Relaxed point defects in B3AsP2 (P3m1)

Each is one defect in a periodic cell, named by the atoms that it adds and removes. Nearby atoms may have rearranged, and its site needn't be the most stable one. Unless it was free, the lattice is the bulk crystal's, which may come from another functional.

One interstitial As atom (As19B54P36, charge +2, atomic moments summing to 0.6 μB), loosely relaxed in r2SCAN+rVV10:
109
Lattice="9.7367 0 0 4.8683 8.4322 0 0 0 16.1515" pbc="T T T"
B 3.243 1.872 0.003
B 9.733 1.875 0.002
B 4.865 4.677 -0.001
B 8.108 4.682 0.004
B 11.36 4.683 0.007
B 6.49 7.492 0.002
B 9.734 7.498 0.008
B 12.979 7.494 0.002
As 3.245 1.875 2.089
As 6.469 1.882 2.078
As 9.729 1.887 2.087
As 4.863 4.666 2.082
As 8.106 4.682 2.089
As 11.362 4.684 2.092
As 6.497 7.485 2.086
As 9.736 7.501 2.093
As 12.972 7.493 2.086
B 1.616 0.934 2.776
B 4.863 0.939 2.829
B 8.097 0.948 2.765
B 3.242 3.745 2.829
B 6.489 3.749 2.825
B 9.735 3.763 2.814
B 4.867 6.547 2.769
B 8.123 6.553 2.815
B 11.354 6.557 2.817
As 1.69 0.982 4.824
As 8.018 1.013 4.806
As 4.877 6.438 4.813
As 4.857 0.939 4.9
As 3.238 3.739 4.899
As 6.493 3.749 4.895
As 9.744 3.81 4.871
As 8.171 6.535 4.874
As 11.322 6.538 4.876
B 9.714 1.921 5.64
B 6.534 7.447 5.644
B 12.953 7.486 5.62
B 3.26 1.881 5.668
B 6.448 1.89 5.663
B 4.86 4.638 5.668
B 8.11 4.683 5.662
B 11.367 4.689 5.665
B 9.743 7.503 5.667
As 4.863 8.407 6.478
P 3.254 1.876 7.625
P 6.474 1.88 7.622
P 4.866 4.661 7.626
P 8.118 4.685 7.626
P 11.36 4.689 7.628
P 9.744 7.494 7.63
P 9.728 2.011 7.689
P 6.612 7.406 7.701
P 12.878 7.426 7.713
B 4.87 0.937 8.284
B 1.658 0.951 8.3
B 8.081 0.965 8.302
B 3.243 3.749 8.285
B 6.502 3.752 8.284
B 9.75 3.826 8.329
B 4.882 6.51 8.305
B 8.205 6.531 8.328
B 11.295 6.528 8.318
P 1.629 0.939 10.278
P 4.871 0.939 10.265
P 8.113 0.944 10.28
P 3.247 3.749 10.265
P 6.497 3.751 10.265
P 9.742 3.769 10.291
P 4.875 6.55 10.282
P 8.137 6.554 10.29
P 11.351 6.555 10.286
B 3.248 1.875 10.917
B 6.486 1.877 10.917
B 9.737 1.878 10.915
B 4.869 4.675 10.918
B 8.113 4.684 10.932
B 11.364 4.684 10.933
B 6.496 7.491 10.915
B 9.739 7.501 10.933
B 12.982 7.493 10.914
P 3.245 1.874 12.896
P 6.49 1.875 12.895
P 9.736 1.875 12.896
P 4.868 4.682 12.896
P 8.112 4.684 12.903
P 11.362 4.685 12.904
P 6.492 7.494 12.896
P 9.738 7.499 12.904
P 12.982 7.495 12.896
B 1.625 0.939 13.542
B 4.87 0.942 13.544
B 8.116 0.94 13.543
B 3.249 3.749 13.545
B 6.494 3.75 13.544
B 9.74 3.751 13.547
B 4.871 6.559 13.542
B 8.118 6.561 13.547
B 11.363 6.562 13.548
P 1.623 0.938 15.523
P 4.866 0.94 15.521
P 8.113 0.94 15.524
P 3.246 3.747 15.522
P 6.49 3.749 15.519
P 9.738 3.751 15.525
P 4.869 6.558 15.523
P 8.116 6.56 15.524
P 11.36 6.56 15.526
B 6.481 1.875 16.148

One interstitial As atom (As19B54P36, charge -2, atomic moments summing to 0.4 μB), loosely relaxed in r2SCAN+rVV10:
109
Lattice="9.7367 0 0 4.8683 8.4322 0 0 0 16.1515" pbc="T T T"
B 4.845 4.628 0.018
B 11.381 4.629 0.012
B 8.115 4.69 0.024
B 12.983 7.462 0.02
B 6.548 1.852 0.088
B 9.665 1.852 0.096
B 6.454 7.433 0.068
B 9.769 7.456 0.063
As 3.246 1.868 2.079
As 4.859 4.657 2.122
As 8.116 4.68 2.124
As 11.377 4.658 2.119
As 6.49 7.477 2.145
As 9.742 7.485 2.143
As 12.986 7.485 2.122
As 6.5 1.864 2.159
As 9.726 1.864 2.16
B 11.367 6.541 2.849
B 1.636 0.936 2.858
B 4.86 0.941 2.862
B 8.116 0.924 2.882
B 3.252 3.719 2.873
B 6.498 3.746 2.86
B 9.74 3.746 2.855
B 4.868 6.539 2.852
B 8.12 6.55 2.864
As 1.629 0.938 4.924
As 4.876 0.94 4.927
As 8.118 0.937 4.939
As 3.251 3.755 4.928
As 6.503 3.753 4.927
As 9.741 3.752 4.921
As 4.872 6.558 4.917
As 8.122 6.561 4.928
As 11.364 6.561 4.918
B 3.25 1.877 5.665
B 6.494 1.878 5.676
B 9.741 1.878 5.669
B 4.88 4.69 5.658
B 8.123 4.689 5.675
B 11.357 4.692 5.66
B 6.495 7.493 5.663
B 9.741 7.499 5.673
B 12.986 7.493 5.667
P 3.249 1.892 7.62
P 6.496 1.883 7.633
P 9.738 1.881 7.624
P 4.885 4.707 7.607
P 8.123 4.693 7.637
P 11.354 4.709 7.609
P 6.497 7.501 7.619
P 9.739 7.511 7.633
P 12.987 7.506 7.623
B 3.253 3.806 8.217
B 1.622 0.939 8.262
B 8.121 0.947 8.288
B 4.878 0.954 8.295
B 6.502 3.76 8.287
B 9.749 3.757 8.293
B 4.878 6.578 8.278
B 8.122 6.573 8.299
B 11.366 6.583 8.278
P 1.636 0.947 10.231
P 3.271 3.831 10.16
P 8.128 0.947 10.269
P 4.887 0.97 10.286
P 6.513 3.761 10.268
P 9.755 3.757 10.282
P 4.886 6.585 10.257
P 8.126 6.574 10.291
P 11.366 6.593 10.256
B 3.256 1.968 10.735
B 6.51 1.885 10.929
B 9.757 1.872 10.928
B 4.893 4.708 10.892
B 8.129 4.688 10.936
B 11.365 4.722 10.91
B 6.495 7.505 10.933
B 9.749 7.514 10.938
B 12.99 7.503 10.924
P 2.646 2.529 12.415
P 6.523 1.863 12.904
P 9.74 1.852 12.906
P 4.88 4.688 12.866
P 8.12 4.662 12.926
P 11.357 4.781 12.9
P 6.404 7.373 12.917
P 9.816 7.434 12.912
P 12.984 7.491 12.914
B 3.261 3.971 13.479
B 4.839 6.48 13.541
B 8.122 0.958 13.554
B 6.486 3.731 13.56
B 9.766 3.742 13.566
B 8.119 6.558 13.558
B 11.379 6.56 13.556
B 1.192 0.604 13.731
B 5.206 0.74 13.654
As 3.241 1.03 13.727
P 3.253 3.706 15.434
P 4.859 6.497 15.533
P 11.369 6.519 15.535
P 8.117 6.579 15.543
P 1.432 0.845 15.613
P 5.04 0.867 15.59
P 8.114 0.922 15.551
P 6.497 3.726 15.55
P 9.736 3.724 15.553
B 3.223 1.742 15.68

One interstitial B atom (As18B55P36, charge +1), loosely relaxed in r2SCAN+rVV10:
109
Lattice="9.7367 0 0 4.8683 8.4322 0 0 0 16.1515" pbc="T T T"
B 6.477 1.873 0.029
B 4.862 4.673 0.032
B 8.106 4.681 0.02
B 11.354 4.678 0.024
B 9.728 7.493 0.02
B 12.968 7.486 0.027
As 3.232 1.866 2.099
As 6.483 1.871 2.116
As 9.732 1.866 2.103
As 4.861 4.678 2.121
As 8.109 4.68 2.114
As 11.353 4.679 2.117
As 6.483 7.496 2.103
As 9.731 7.493 2.113
As 12.971 7.49 2.117
B 1.617 0.935 2.833
B 4.859 0.937 2.832
B 8.11 0.935 2.834
B 3.24 3.739 2.836
B 6.489 3.746 2.839
B 9.733 3.741 2.835
B 4.864 6.558 2.833
B 8.108 6.558 2.831
B 11.352 6.555 2.839
As 1.618 0.934 4.907
As 4.861 0.937 4.906
As 8.111 0.934 4.906
As 3.243 3.743 4.909
As 6.49 3.75 4.906
As 9.734 3.743 4.91
As 4.865 6.556 4.905
As 8.106 6.558 4.906
As 11.355 6.555 4.906
B 6.485 1.873 5.638
B 4.865 4.68 5.643
B 11.355 4.68 5.646
B 9.729 7.492 5.642
B 12.976 7.491 5.642
B 3.235 1.868 5.653
B 9.733 1.867 5.653
B 8.112 4.684 5.65
B 6.483 7.494 5.653
P 3.244 1.872 7.621
P 6.489 1.875 7.597
P 9.721 1.869 7.62
P 4.868 4.68 7.602
P 8.113 4.683 7.615
P 11.356 4.679 7.608
P 6.479 7.486 7.62
P 9.731 7.494 7.604
P 12.972 7.49 7.603
B 1.605 0.928 8.276
B 4.877 0.938 8.259
B 8.103 0.933 8.261
B 6.494 3.749 8.263
B 9.74 3.743 8.273
B 3.25 3.754 8.263
B 4.859 6.553 8.26
B 8.111 6.565 8.27
B 11.353 6.556 8.263
P 4.915 0.949 10.234
P 8.086 0.919 10.241
P 3.28 3.781 10.238
P 6.503 3.755 10.245
P 4.842 6.547 10.239
P 11.35 6.551 10.245
P 1.779 1.022 10.286
P 9.762 3.742 10.255
P 8.124 6.581 10.252
B 9.658 1.833 10.932
B 3.375 1.942 10.906
B 6.504 1.877 10.904
B 4.88 4.694 10.907
B 8.121 4.687 10.91
B 11.374 4.675 10.909
B 6.424 7.451 10.929
B 9.739 7.51 10.905
B 12.965 7.484 10.904
B 0.954 0.561 11.904
P 3.345 1.926 12.877
P 6.487 1.874 12.887
P 9.608 1.882 12.901
P 4.868 4.679 12.891
P 8.116 4.683 12.887
P 11.374 4.68 12.89
P 6.438 7.385 12.901
P 9.745 7.508 12.886
P 12.97 7.488 12.886
B 1.717 0.989 13.432
B 11.354 6.555 13.547
B 4.899 0.945 13.554
B 8.064 0.917 13.565
B 6.495 3.749 13.552
B 3.267 3.767 13.557
B 9.762 3.766 13.559
B 4.828 6.529 13.565
B 8.146 6.572 13.554
P 1.601 0.925 15.479
P 4.866 0.937 15.531
P 8.092 0.929 15.543
P 3.245 3.748 15.535
P 6.487 3.747 15.537
P 9.735 3.747 15.537
P 4.852 6.544 15.543
P 8.111 6.558 15.533
P 11.352 6.553 15.533
B 3.228 1.863 16.142
B 9.72 1.862 16.149
B 6.474 7.486 16.15

P in place of one B atom (As18B53P37, charge +2), loosely relaxed in r2SCAN+rVV10:
108
Lattice="9.7367 0 0 4.8683 8.4322 0 0 0 16.1515" pbc="T T T"
B 3.244 1.872 0.017
B 6.489 1.873 0.016
B 9.735 1.872 0.017
B 4.868 4.681 0.017
B 8.111 4.681 0.017
B 11.358 4.684 0.017
B 6.49 7.493 0.016
B 9.736 7.492 0.017
B 12.98 7.493 0.015
As 3.245 1.872 2.108
As 6.491 1.874 2.104
As 9.737 1.873 2.107
As 4.87 4.683 2.104
As 8.112 4.681 2.104
As 11.361 4.686 2.104
As 6.491 7.493 2.107
As 9.739 7.493 2.104
As 12.981 7.493 2.102
B 1.624 0.936 2.831
B 4.872 0.936 2.822
B 8.115 0.937 2.821
B 3.248 3.75 2.822
B 6.492 3.747 2.829
B 9.739 3.751 2.821
B 4.869 6.558 2.821
B 8.118 6.557 2.821
B 11.363 6.56 2.83
As 1.625 0.937 4.905
As 4.88 0.929 4.884
As 8.106 0.932 4.884
As 6.49 3.747 4.895
As 3.244 3.761 4.885
As 9.739 3.76 4.883
As 4.859 6.552 4.884
As 8.125 6.552 4.883
As 11.362 6.56 4.896
B 3.258 1.88 5.61
B 6.49 1.872 5.639
B 9.725 1.882 5.61
B 4.866 4.682 5.639
B 8.112 4.682 5.637
B 11.357 4.685 5.639
B 6.492 7.478 5.609
B 9.736 7.493 5.639
B 12.985 7.496 5.639
P 3.379 1.952 7.547
P 9.592 1.967 7.548
P 6.498 7.318 7.548
P 6.486 1.874 7.602
P 4.867 4.676 7.601
P 8.106 4.678 7.598
P 11.36 4.695 7.597
P 9.745 7.491 7.597
P 12.982 7.495 7.596
P 1.614 0.929 8.28
B 4.893 0.925 8.28
B 8.088 0.932 8.279
B 6.49 3.746 8.274
B 3.245 3.776 8.281
B 9.741 3.784 8.284
B 4.85 6.537 8.28
B 8.146 6.543 8.284
B 11.367 6.564 8.274
P 4.877 0.935 10.262
P 8.109 0.938 10.262
P 6.492 3.747 10.257
P 3.248 3.756 10.264
P 9.738 3.759 10.266
P 4.866 6.552 10.262
P 8.124 6.553 10.265
P 11.364 6.561 10.256
P 1.623 0.936 10.443
B 3.272 1.888 10.934
B 6.489 1.876 10.917
B 9.707 1.891 10.935
B 4.871 4.68 10.918
B 8.108 4.68 10.919
B 11.359 4.688 10.915
B 6.491 7.459 10.935
B 9.739 7.492 10.915
B 12.981 7.494 10.913
P 3.253 1.878 12.919
P 6.49 1.872 12.9
P 9.727 1.878 12.919
P 4.867 4.682 12.901
P 8.112 4.682 12.902
P 11.359 4.686 12.899
P 6.491 7.483 12.919
P 9.738 7.493 12.899
P 12.981 7.494 12.897
B 6.493 3.748 13.55
B 11.363 6.561 13.549
B 1.625 0.938 13.555
B 4.875 0.935 13.554
B 8.111 0.936 13.554
B 3.247 3.755 13.555
B 9.739 3.755 13.555
B 4.866 6.557 13.554
B 8.122 6.556 13.554
P 1.625 0.938 15.539
P 4.872 0.936 15.537
P 8.114 0.937 15.537
P 6.493 3.748 15.532
P 3.247 3.75 15.537
P 9.739 3.751 15.537
P 4.869 6.558 15.536
P 8.118 6.557 15.536
P 11.361 6.559 15.532

P in place of one B atom (As18B53P37, charge +1, atomic moments summing to 0.4 μB), loosely relaxed in r2SCAN+rVV10:
108
Lattice="9.7367 0 0 4.8683 8.4322 0 0 0 16.1515" pbc="T T T"
B 3.243 1.87 0.021
B 6.49 1.872 0.017
B 9.736 1.87 0.023
B 4.868 4.682 0.018
B 8.111 4.681 0.021
B 11.358 4.683 0.018
B 6.489 7.495 0.023
B 9.737 7.491 0.017
B 12.98 7.492 0.016
As 3.244 1.871 2.116
As 6.491 1.873 2.105
As 9.74 1.87 2.119
As 4.87 4.683 2.106
As 8.112 4.681 2.111
As 11.36 4.682 2.107
As 6.492 7.5 2.119
As 9.738 7.492 2.106
As 12.98 7.492 2.105
B 4.873 0.935 2.826
B 8.113 0.935 2.826
B 6.492 3.746 2.835
B 9.739 3.749 2.831
B 3.249 3.75 2.827
B 4.869 6.559 2.827
B 8.118 6.558 2.829
B 11.361 6.556 2.834
B 1.626 0.94 2.862
As 4.881 0.928 4.888
As 8.101 0.93 4.889
As 6.489 3.742 4.904
As 3.25 3.755 4.891
As 9.733 3.754 4.896
As 4.861 6.552 4.891
As 8.122 6.553 4.894
As 11.361 6.552 4.903
As 1.623 0.945 4.952
B 3.281 1.885 5.631
B 6.488 1.866 5.647
B 9.703 1.88 5.633
B 4.867 4.682 5.645
B 8.109 4.682 5.645
B 11.359 4.674 5.644
B 6.489 7.474 5.625
B 9.737 7.49 5.643
B 12.981 7.492 5.642
P 3.495 1.979 7.549
P 6.486 1.866 7.607
P 9.525 1.948 7.566
P 4.869 4.685 7.607
P 8.104 4.684 7.607
P 11.362 4.667 7.603
P 6.484 7.346 7.566
P 9.746 7.494 7.603
P 12.974 7.492 7.602
P 1.599 0.974 8.222
B 4.924 0.928 8.277
B 8.068 0.933 8.276
B 6.49 3.745 8.272
B 3.269 3.777 8.274
B 9.726 3.77 8.278
B 4.857 6.547 8.274
B 11.363 6.547 8.263
B 8.134 6.553 8.278
P 11.364 6.558 10.246
P 4.881 0.939 10.252
P 8.106 0.942 10.251
P 6.493 3.748 10.254
P 3.253 3.754 10.253
P 9.734 3.756 10.258
P 4.869 6.558 10.252
P 8.12 6.557 10.258
P 1.617 0.938 10.386
B 3.269 1.882 10.913
B 6.489 1.874 10.915
B 9.708 1.885 10.922
B 4.87 4.682 10.913
B 8.108 4.682 10.916
B 11.36 4.684 10.906
B 6.49 7.471 10.925
B 9.741 7.494 10.906
B 12.981 7.496 10.904
P 3.251 1.875 12.903
P 6.489 1.873 12.895
P 9.727 1.877 12.908
P 4.868 4.682 12.895
P 8.111 4.683 12.898
P 11.358 4.683 12.892
P 6.49 7.485 12.909
P 9.737 7.493 12.892
P 12.981 7.494 12.889
B 1.624 0.938 13.549
B 3.248 3.752 13.55
B 11.363 6.56 13.545
B 4.873 0.936 13.55
B 8.111 0.936 13.551
B 6.492 3.748 13.55
B 9.738 3.753 13.553
B 4.867 6.557 13.551
B 8.119 6.558 13.553
P 1.624 0.938 15.537
P 4.87 0.936 15.535
P 8.115 0.937 15.535
P 3.247 3.748 15.534
P 6.493 3.748 15.533
P 9.738 3.748 15.537
P 4.87 6.558 15.535
P 8.116 6.558 15.537
P 11.361 6.558 15.529

As in place of one B atom (As19B53P36, charge +2), loosely relaxed in r2SCAN+rVV10:
108
Lattice="9.7367 0 0 4.8683 8.4322 0 0 0 16.1515" pbc="T T T"
B 3.244 1.872 0.019
B 6.49 1.874 0.016
B 9.736 1.872 0.018
B 4.869 4.681 0.016
B 8.11 4.681 0.017
B 11.358 4.686 0.017
B 6.49 7.493 0.018
B 9.738 7.491 0.017
B 12.98 7.492 0.015
As 3.245 1.872 2.109
As 6.49 1.875 2.1
As 9.737 1.873 2.108
As 4.87 4.682 2.1
As 8.109 4.68 2.101
As 11.36 4.688 2.102
As 6.492 7.494 2.108
As 9.74 7.493 2.102
As 12.98 7.493 2.1
B 1.624 0.937 2.835
B 4.873 0.936 2.818
B 8.113 0.937 2.816
B 6.491 3.747 2.829
B 3.248 3.752 2.817
B 9.738 3.753 2.816
B 4.868 6.557 2.816
B 8.119 6.555 2.815
B 11.363 6.56 2.83
As 1.623 0.936 4.913
As 4.881 0.928 4.878
As 8.102 0.931 4.875
As 6.489 3.746 4.896
As 3.244 3.763 4.877
As 9.737 3.764 4.874
As 4.857 6.55 4.875
As 8.128 6.549 4.874
As 11.362 6.56 4.896
B 3.264 1.885 5.599
B 6.489 1.869 5.638
B 9.715 1.889 5.597
B 4.865 4.683 5.638
B 8.112 4.682 5.636
B 11.357 4.684 5.636
B 6.493 7.466 5.597
B 9.734 7.493 5.636
B 12.986 7.497 5.635
P 3.419 1.977 7.527
P 9.543 2 7.526
P 6.502 7.258 7.527
P 6.484 1.87 7.603
P 4.864 4.677 7.603
P 8.108 4.679 7.6
P 11.361 4.693 7.595
P 9.743 7.493 7.594
P 12.987 7.498 7.593
As 1.608 0.925 8.286
B 4.899 0.93 8.277
B 8.078 0.94 8.276
B 6.489 3.745 8.274
B 3.252 3.78 8.278
B 9.736 3.789 8.283
B 4.851 6.526 8.278
B 8.148 6.535 8.283
B 11.369 6.566 8.271
P 4.875 0.936 10.262
P 8.11 0.94 10.262
P 6.493 3.748 10.258
P 3.248 3.755 10.263
P 9.738 3.758 10.266
P 4.869 6.553 10.263
P 8.123 6.554 10.266
P 11.365 6.562 10.254
P 1.624 0.937 10.511
B 3.275 1.89 10.95
B 6.489 1.876 10.918
B 4.871 4.68 10.919
B 8.109 4.68 10.921
B 11.359 4.688 10.914
B 9.74 7.492 10.914
B 12.982 7.494 10.911
B 9.705 1.893 10.951
B 6.492 7.455 10.952
P 3.259 1.881 12.931
P 6.49 1.872 12.901
P 9.722 1.882 12.931
P 4.868 4.682 12.902
P 8.112 4.682 12.904
P 11.359 4.685 12.899
P 6.491 7.476 12.931
P 9.738 7.493 12.899
P 12.983 7.495 12.897
B 11.364 6.561 13.548
B 1.625 0.938 13.559
B 4.877 0.934 13.559
B 8.109 0.936 13.559
B 6.493 3.748 13.55
B 3.248 3.757 13.559
B 9.739 3.758 13.56
B 4.865 6.555 13.559
B 8.124 6.555 13.56
P 1.625 0.938 15.542
P 4.873 0.935 15.539
P 8.113 0.936 15.539
P 6.493 3.748 15.531
P 3.247 3.752 15.54
P 9.739 3.752 15.54
P 4.868 6.557 15.539
P 8.119 6.557 15.54
P 11.362 6.56 15.531

As in place of one B atom (As19B53P36, charge +1, atomic moments summing to 0.4 μB), loosely relaxed in r2SCAN+rVV10:
108
Lattice="9.7367 0 0 4.8683 8.4322 0 0 0 16.1515" pbc="T T T"
B 3.243 1.87 0.023
B 6.49 1.873 0.018
B 9.737 1.87 0.024
B 4.869 4.681 0.019
B 8.111 4.681 0.022
B 11.358 4.686 0.018
B 6.49 7.495 0.024
B 9.738 7.491 0.018
B 12.979 7.491 0.017
As 3.243 1.872 2.116
As 6.491 1.875 2.102
As 9.739 1.871 2.118
As 4.871 4.683 2.104
As 8.11 4.681 2.107
As 11.36 4.686 2.103
As 6.491 7.499 2.118
As 9.739 7.492 2.104
As 12.979 7.492 2.103
B 4.875 0.935 2.82
B 8.111 0.935 2.821
B 6.492 3.747 2.837
B 3.249 3.753 2.821
B 9.739 3.753 2.823
B 4.867 6.557 2.822
B 8.12 6.557 2.823
B 11.361 6.558 2.834
B 1.625 0.939 2.862
As 4.884 0.93 4.879
As 8.098 0.93 4.88
As 6.49 3.745 4.906
As 3.249 3.762 4.88
As 9.734 3.76 4.883
As 4.858 6.549 4.883
As 8.125 6.551 4.884
As 11.361 6.556 4.903
As 1.623 0.94 4.954
B 3.286 1.893 5.609
B 6.488 1.867 5.646
B 9.695 1.89 5.612
B 4.864 4.683 5.646
B 8.113 4.684 5.644
B 11.359 4.677 5.64
B 6.488 7.457 5.613
B 9.734 7.494 5.64
B 12.983 7.494 5.64
P 3.527 2.021 7.515
P 9.478 2.002 7.527
P 6.486 7.248 7.538
P 6.486 1.865 7.611
P 4.862 4.684 7.612
P 8.115 4.686 7.609
P 11.363 4.675 7.6
P 9.74 7.497 7.6
P 12.98 7.494 7.601
As 1.615 0.958 8.222
B 4.917 0.932 8.274
B 8.07 0.938 8.275
B 6.491 3.747 8.272
B 3.266 3.786 8.274
B 9.728 3.783 8.278
B 4.854 6.529 8.275
B 8.14 6.538 8.278
B 11.363 6.556 8.259
P 11.364 6.56 10.244
P 4.876 0.939 10.253
P 8.109 0.943 10.254
P 6.493 3.747 10.256
P 3.251 3.751 10.255
P 9.736 3.753 10.261
P 4.871 6.552 10.256
P 8.119 6.554 10.261
P 1.617 0.93 10.463
B 3.266 1.883 10.932
B 6.488 1.873 10.916
B 9.708 1.887 10.941
B 4.869 4.679 10.916
B 8.109 4.68 10.919
B 11.36 4.685 10.906
B 6.49 7.459 10.944
B 9.739 7.493 10.906
B 12.982 7.495 10.903
P 3.257 1.879 12.915
P 6.489 1.873 12.898
P 9.721 1.88 12.92
P 4.868 4.681 12.898
P 8.112 4.681 12.901
P 11.359 4.683 12.893
P 6.49 7.475 12.923
P 9.736 7.493 12.893
P 12.982 7.495 12.891
B 11.363 6.56 13.543
B 1.624 0.937 13.552
B 4.876 0.935 13.556
B 8.109 0.936 13.557
B 6.492 3.748 13.552
B 3.248 3.754 13.556
B 9.738 3.755 13.559
B 4.865 6.554 13.557
B 8.122 6.555 13.559
P 1.625 0.937 15.538
P 4.871 0.936 15.537
P 8.114 0.936 15.538
P 6.493 3.748 15.533
P 3.247 3.75 15.538
P 9.739 3.75 15.54
P 4.869 6.558 15.538
P 8.118 6.558 15.54
P 11.362 6.559 15.527

B in place of one P atom (As18B55P35, charge -1, atomic moments summing to 0.7 μB), loosely relaxed in r2SCAN+rVV10:
108
Lattice="9.7367 0 0 4.8683 8.4322 0 0 0 16.1515" pbc="T T T"
B 6.497 1.873 0.011
B 4.867 4.694 0.01
B 8.124 4.693 0.008
B 11.358 4.686 0.011
B 9.735 7.496 0.011
B 12.989 7.5 0.008
As 3.234 1.871 2.064
As 6.495 1.878 2.098
As 9.759 1.873 2.064
As 4.871 4.689 2.098
As 8.119 4.69 2.099
As 11.362 4.688 2.102
As 6.498 7.518 2.064
As 9.738 7.499 2.102
As 12.989 7.501 2.098
B 4.857 0.94 2.832
B 8.123 0.941 2.83
B 3.242 3.738 2.832
B 6.49 3.749 2.835
B 9.736 3.738 2.833
B 4.876 6.565 2.831
B 8.103 6.565 2.833
B 11.361 6.561 2.838
B 1.617 0.934 2.855
As 1.619 0.935 4.908
As 4.862 0.937 4.9
As 8.112 0.938 4.898
As 3.241 3.744 4.901
As 6.487 3.746 4.903
As 9.733 3.745 4.901
As 4.868 6.558 4.899
As 8.109 6.558 4.902
As 11.357 6.559 4.905
B 6.488 1.873 5.649
B 4.865 4.684 5.65
B 12.982 7.496 5.648
B 3.244 1.874 5.655
B 9.734 1.874 5.655
B 8.111 4.684 5.65
B 11.356 4.684 5.65
B 6.49 7.495 5.655
B 9.733 7.496 5.651
P 3.242 1.874 7.617
P 6.489 1.873 7.614
P 9.735 1.874 7.616
P 4.865 4.685 7.614
P 8.112 4.685 7.615
P 11.357 4.683 7.614
P 6.489 7.496 7.616
P 9.733 7.497 7.615
P 12.981 7.496 7.612
B 1.623 0.939 8.276
B 4.868 0.94 8.274
B 8.115 0.94 8.273
B 3.246 3.75 8.275
B 9.737 3.75 8.274
B 6.491 3.75 8.271
B 4.869 6.561 8.274
B 8.114 6.561 8.274
B 11.36 6.561 8.269
P 1.622 0.938 10.262
P 4.865 0.941 10.261
P 8.116 0.941 10.259
P 3.246 3.746 10.261
P 6.491 3.749 10.257
P 9.736 3.746 10.26
P 4.871 6.561 10.26
P 8.111 6.562 10.26
P 11.359 6.56 10.254
B 3.24 1.871 10.929
B 6.488 1.872 10.914
B 9.735 1.872 10.926
B 4.865 4.684 10.914
B 8.111 4.684 10.914
B 11.356 4.684 10.911
B 6.488 7.496 10.926
B 9.733 7.494 10.912
B 12.979 7.494 10.91
P 3.216 1.858 12.92
P 6.487 1.87 12.899
P 9.759 1.859 12.916
P 4.862 4.685 12.899
P 8.113 4.686 12.898
P 11.355 4.68 12.895
P 6.488 7.523 12.916
P 9.73 7.495 12.896
P 12.981 7.496 12.894
B 8.118 0.938 13.55
B 6.49 3.749 13.548
B 11.358 6.559 13.545
B 4.86 0.938 13.551
B 3.241 3.743 13.551
B 9.735 3.743 13.55
B 4.87 6.563 13.55
B 8.107 6.562 13.551
B 1.617 0.934 13.686
B 1.609 0.927 15.505
P 4.831 0.937 15.53
P 8.153 0.942 15.528
P 3.227 3.72 15.531
P 9.744 3.72 15.532
P 6.493 3.751 15.531
P 4.892 6.591 15.53
P 8.091 6.582 15.532
P 11.36 6.561 15.526
B 3.135 1.816 16.127
B 9.874 1.819 16.116
B 6.507 7.647 16.113

B in place of one As atom (As17B55P36, charge -1, atomic moments summing to 0.7 μB), loosely relaxed in r2SCAN+rVV10:
108
Lattice="9.7367 0 0 4.8683 8.4322 0 0 0 16.1515" pbc="T T T"
B 3.246 1.875 0.025
B 6.502 1.875 0.025
B 4.873 4.686 0.017
B 8.123 4.684 0.027
B 11.362 4.682 0.027
B 6.497 7.501 0.027
B 9.741 7.496 0.028
B 12.989 7.502 0.027
B 9.745 1.878 0.231
As 3.199 1.874 2.108
As 6.548 1.879 2.108
B 9.761 1.892 2.08
As 11.336 4.644 2.111
As 4.87 4.685 2.102
As 8.145 4.654 2.113
As 6.483 7.534 2.114
As 9.742 7.496 2.117
As 13.012 7.537 2.111
B 4.863 0.94 2.835
B 1.412 1.029 2.753
B 8.291 1.031 2.771
B 9.717 3.512 2.751
B 3.24 3.741 2.833
B 6.487 3.746 2.832
B 8.105 6.549 2.831
B 11.362 6.547 2.835
B 4.868 6.551 2.832
As 1.593 0.944 4.851
As 4.864 0.929 4.898
As 8.133 0.945 4.857
As 3.24 3.741 4.898
As 6.488 3.743 4.898
As 9.732 3.712 4.852
As 4.866 6.553 4.898
As 8.111 6.553 4.897
As 11.356 6.553 4.899
B 3.231 1.865 5.633
B 6.501 1.866 5.633
B 4.866 4.68 5.646
B 8.124 4.673 5.633
B 11.347 4.673 5.634
B 6.489 7.505 5.633
B 9.735 7.49 5.648
B 12.984 7.504 5.634
B 9.738 1.872 5.669
P 3.243 1.87 7.6
P 6.496 1.871 7.6
P 9.738 1.873 7.614
P 4.869 4.683 7.606
P 8.118 4.68 7.599
P 11.357 4.681 7.601
P 6.492 7.497 7.599
P 9.738 7.493 7.609
P 12.984 7.497 7.6
B 1.626 0.937 8.269
B 4.873 0.939 8.264
B 8.118 0.938 8.27
B 3.248 3.747 8.264
B 6.497 3.747 8.264
B 9.74 3.748 8.27
B 4.872 6.561 8.264
B 8.116 6.558 8.264
B 11.366 6.558 8.266
P 1.627 0.937 10.253
P 4.872 0.938 10.253
P 8.118 0.938 10.254
P 3.247 3.747 10.252
P 6.497 3.747 10.251
P 9.741 3.748 10.254
P 4.873 6.562 10.251
P 8.118 6.559 10.252
P 11.364 6.559 10.255
B 3.245 1.871 10.915
B 6.494 1.871 10.914
B 9.738 1.872 10.917
B 4.87 4.683 10.907
B 8.117 4.682 10.914
B 11.359 4.682 10.916
B 6.493 7.495 10.915
B 9.738 7.493 10.913
B 12.984 7.495 10.915
P 3.246 1.872 12.903
P 6.498 1.872 12.903
P 9.739 1.874 12.904
P 4.872 4.684 12.893
P 8.12 4.682 12.902
P 11.36 4.683 12.904
P 6.494 7.498 12.903
P 9.74 7.495 12.901
P 12.986 7.499 12.904
B 1.623 0.943 13.574
B 4.875 0.94 13.558
B 8.126 0.943 13.576
B 9.743 3.743 13.574
B 3.253 3.751 13.553
B 6.496 3.75 13.553
B 4.874 6.56 13.554
B 8.119 6.561 13.557
B 11.367 6.561 13.559
P 4.876 0.942 15.545
P 3.25 3.75 15.538
P 6.502 3.75 15.538
P 4.877 6.566 15.539
P 8.119 6.561 15.543
P 11.369 6.561 15.547
P 1.601 0.956 15.571
P 8.152 0.957 15.575
P 9.744 3.718 15.571
